Relaxed surfaces of Pd4Cu3Si (I4/mmm)

Miller indices refer to the conventional cell with roughly a = 4.3 Å, c = 11.8 Å. A slab's termination, or an adsorbate's site, needn't be the most stable one. Unless it was free, the lattice is the bulk crystal's, which may come from another functional.

A (100) slab with H added as an adsorbate (Cu24HPd32Si8), relaxed in RPBE with the first 32 atoms held:
65
Lattice="8.6685 0 0 0 11.8855 0 0 0 20.7814" pbc="T T F"
Cu 0 0 5.699
Cu 4.334 0 5.699
Cu 0 2.985 5.899
Cu 4.334 2.985 5.899
Pd 2.167 4.552 5.89
Pd 6.501 4.552 5.89
Pd 2.167 7.333 5.89
Pd 6.501 7.333 5.89
Cu 0 8.901 5.899
Cu 4.334 8.901 5.899
Si 0 5.943 6.023
Si 4.334 5.943 6.023
Pd 2.167 1.437 6.066
Pd 6.501 1.437 6.066
Pd 2.167 10.449 6.066
Pd 6.501 10.449 6.066
Pd 0 1.419 7.997
Pd 4.334 1.419 7.997
Pd 0 10.466 7.997
Pd 4.334 10.466 7.997
Si 2.167 0 8.069
Si 6.501 0 8.069
Cu 2.167 3.058 8.071
Cu 6.501 3.058 8.071
Pd 0 4.51 8.112
Pd 4.334 4.51 8.112
Cu 2.167 5.943 8.082
Cu 6.501 5.943 8.082
Pd 0 7.376 8.112
Pd 4.334 7.376 8.112
Cu 2.167 8.828 8.071
Cu 6.501 8.828 8.071
Cu 0.016 0 10.203
Cu 4.35 0 10.203
Pd 2.18 1.432 10.167
Pd 6.52 1.432 10.166
Cu 0.017 2.897 10.231
Cu 4.352 2.884 10.212
Si 0.024 5.943 10.211
Si 4.355 5.943 10.218
Cu 0.017 8.988 10.231
Cu 4.352 9.001 10.212
Pd 2.18 10.454 10.167
Pd 6.52 10.453 10.166
Pd 2.174 4.527 10.282
Pd 6.525 4.53 10.282
Pd 2.174 7.359 10.282
Pd 6.525 7.356 10.282
Pd 4.367 4.51 12.213
Pd 4.367 7.376 12.213
Si 2.213 0 12.26
Si 6.534 0 12.259
Pd 0.039 4.515 12.276
Pd 0.039 7.371 12.276
Pd 0.037 1.389 12.4
Pd 4.371 1.39 12.401
Cu 2.204 2.955 12.38
Cu 6.536 2.951 12.379
Cu 2.204 8.93 12.38
Cu 6.536 8.934 12.379
Pd 0.037 10.497 12.4
Pd 4.371 10.496 12.401
Cu 2.213 5.943 12.603
Cu 6.519 5.943 12.649
H 8.166 5.943 13.3

A (100) slab with H added as an adsorbate (Cu24HPd32Si8), relaxed in RPBE with the first 32 atoms held:
65
Lattice="8.6685 0 0 0 11.8855 0 0 0 20.7814" pbc="T T F"
Cu 0 0 5.699
Cu 4.334 0 5.699
Cu 0 2.985 5.899
Cu 4.334 2.985 5.899
Pd 2.167 4.552 5.89
Pd 6.501 4.552 5.89
Pd 2.167 7.333 5.89
Pd 6.501 7.333 5.89
Cu 0 8.901 5.899
Cu 4.334 8.901 5.899
Si 0 5.943 6.023
Si 4.334 5.943 6.023
Pd 2.167 1.437 6.066
Pd 6.501 1.437 6.066
Pd 2.167 10.449 6.066
Pd 6.501 10.449 6.066
Pd 0 1.419 7.997
Pd 4.334 1.419 7.997
Pd 0 10.466 7.997
Pd 4.334 10.466 7.997
Si 2.167 0 8.069
Si 6.501 0 8.069
Cu 2.167 3.058 8.071
Cu 6.501 3.058 8.071
Pd 0 4.51 8.112
Pd 4.334 4.51 8.112
Cu 2.167 5.943 8.082
Cu 6.501 5.943 8.082
Pd 0 7.376 8.112
Pd 4.334 7.376 8.112
Cu 2.167 8.828 8.071
Cu 6.501 8.828 8.071
Cu 4.351 0.008 10.202
Pd 2.177 1.434 10.168
Pd 6.523 1.43 10.17
Cu 0.017 2.888 10.215
Cu 4.354 2.882 10.212
Si 4.354 5.95 10.211
Si 0.014 5.959 10.205
Cu 0.027 9 10.204
Cu 4.348 8.997 10.213
Pd 2.187 10.461 10.165
Pd 6.509 10.452 10.167
Cu 0.013 11.868 10.212
Pd 2.193 4.521 10.285
Pd 6.519 4.528 10.286
Pd 2.176 7.355 10.285
Pd 6.526 7.364 10.291
Pd 0.032 4.541 12.205
Pd 4.365 4.512 12.218
Pd 4.366 7.382 12.218
Si 2.211 0.017 12.265
Si 6.525 0.002 12.262
Pd 0.038 7.425 12.285
Pd 0.033 1.37 12.396
Pd 4.368 1.401 12.402
Cu 2.189 2.967 12.383
Cu 6.546 2.97 12.38
Cu 2.22 8.933 12.39
Cu 6.525 8.933 12.449
Pd 0.043 10.474 12.446
Pd 4.368 10.504 12.386
Cu 2.202 5.946 12.583
Cu 6.53 5.938 12.59
H 8.131 8.92 13.213

A (100) slab with H added as an adsorbate (Cu24HPd32Si8), relaxed in RPBE with the first 32 atoms held:
65
Lattice="8.6685 0 0 0 11.8855 0 0 0 20.7814" pbc="T T F"
Cu 0 0 5.699
Cu 4.334 0 5.699
Cu 0 2.985 5.899
Cu 4.334 2.985 5.899
Pd 2.167 4.552 5.89
Pd 6.501 4.552 5.89
Pd 2.167 7.333 5.89
Pd 6.501 7.333 5.89
Cu 0 8.901 5.899
Cu 4.334 8.901 5.899
Si 0 5.943 6.023
Si 4.334 5.943 6.023
Pd 2.167 1.437 6.066
Pd 6.501 1.437 6.066
Pd 2.167 10.449 6.066
Pd 6.501 10.449 6.066
Pd 0 1.419 7.997
Pd 4.334 1.419 7.997
Pd 0 10.466 7.997
Pd 4.334 10.466 7.997
Si 2.167 0 8.069
Si 6.501 0 8.069
Cu 2.167 3.058 8.071
Cu 6.501 3.058 8.071
Pd 0 4.51 8.112
Pd 4.334 4.51 8.112
Cu 2.167 5.943 8.082
Cu 6.501 5.943 8.082
Pd 0 7.376 8.112
Pd 4.334 7.376 8.112
Cu 2.167 8.828 8.071
Cu 6.501 8.828 8.071
Cu 0 0 10.201
Cu 4.334 0 10.203
Pd 2.165 1.432 10.167
Pd 6.504 1.432 10.167
Cu 0 2.896 10.225
Cu 4.334 2.886 10.216
Si 0 5.943 10.211
Si 4.334 5.942 10.219
Cu 0 8.99 10.224
Cu 4.334 8.999 10.215
Pd 2.165 10.453 10.167
Pd 6.503 10.453 10.167
Pd 2.16 4.529 10.283
Pd 6.508 4.529 10.283
Pd 2.16 7.357 10.283
Pd 6.509 7.357 10.283
Pd 4.334 4.517 12.218
Pd 4.334 7.369 12.217
Si 2.173 0 12.259
Si 6.496 0 12.259
Pd 0 4.503 12.273
Pd 0 7.384 12.274
Pd 0 1.392 12.396
Pd 4.334 1.389 12.401
Cu 2.173 2.954 12.382
Cu 6.496 2.954 12.382
Cu 2.173 8.932 12.382
Cu 6.496 8.932 12.382
Pd 0 10.494 12.396
Pd 4.334 10.497 12.4
Cu 2.162 5.943 12.629
Cu 6.507 5.943 12.629
H 0 5.942 13.328

A (100) slab with OH added as an adsorbate (Cu24HOPd32Si8), relaxed in RPBE with the first 32 atoms held:
66
Lattice="8.6685 0 0 0 11.8855 0 0 0 20.7814" pbc="T T F"
Cu 0 0 5.699
Cu 4.334 0 5.699
Cu 0 2.985 5.899
Cu 4.334 2.985 5.899
Pd 2.167 4.552 5.89
Pd 6.501 4.552 5.89
Pd 2.167 7.333 5.89
Pd 6.501 7.333 5.89
Cu 0 8.901 5.899
Cu 4.334 8.901 5.899
Si 0 5.943 6.023
Si 4.334 5.943 6.023
Pd 2.167 1.437 6.066
Pd 6.501 1.437 6.066
Pd 2.167 10.449 6.066
Pd 6.501 10.449 6.066
Pd 0 1.419 7.997
Pd 4.334 1.419 7.997
Pd 0 10.466 7.997
Pd 4.334 10.466 7.997
Si 2.167 0 8.069
Si 6.501 0 8.069
Cu 2.167 3.058 8.071
Cu 6.501 3.058 8.071
Pd 0 4.51 8.112
Pd 4.334 4.51 8.112
Cu 2.167 5.943 8.082
Cu 6.501 5.943 8.082
Pd 0 7.376 8.112
Pd 4.334 7.376 8.112
Cu 2.167 8.828 8.071
Cu 6.501 8.828 8.071
Pd 6.516 1.438 10.148
Pd 6.516 10.448 10.148
Cu 0.016 0 10.187
Cu 4.349 0 10.188
Pd 2.183 1.427 10.187
Cu 0.023 2.889 10.202
Cu 4.343 2.89 10.201
Si 0.017 5.943 10.211
Si 4.35 5.943 10.211
Cu 0.023 8.996 10.202
Cu 4.343 8.996 10.201
Pd 2.183 10.458 10.187
Pd 2.184 4.53 10.286
Pd 6.519 4.524 10.283
Pd 2.184 7.356 10.286
Pd 6.519 7.361 10.283
Si 6.534 0 12.22
Pd 0.021 4.507 12.216
Pd 4.358 4.507 12.215
Pd 0.021 7.378 12.216
Pd 4.358 7.378 12.215
Pd 0.032 1.388 12.357
Pd 4.354 1.389 12.358
Cu 2.19 2.967 12.378
Cu 6.527 2.955 12.373
Cu 2.19 8.919 12.378
Cu 6.527 8.931 12.373
Pd 0.032 10.498 12.357
Pd 4.354 10.497 12.358
Cu 2.189 5.943 12.59
Cu 6.524 5.943 12.581
Si 2.199 0 12.769
O 2.26 0 14.468
H 1.393 0 14.908
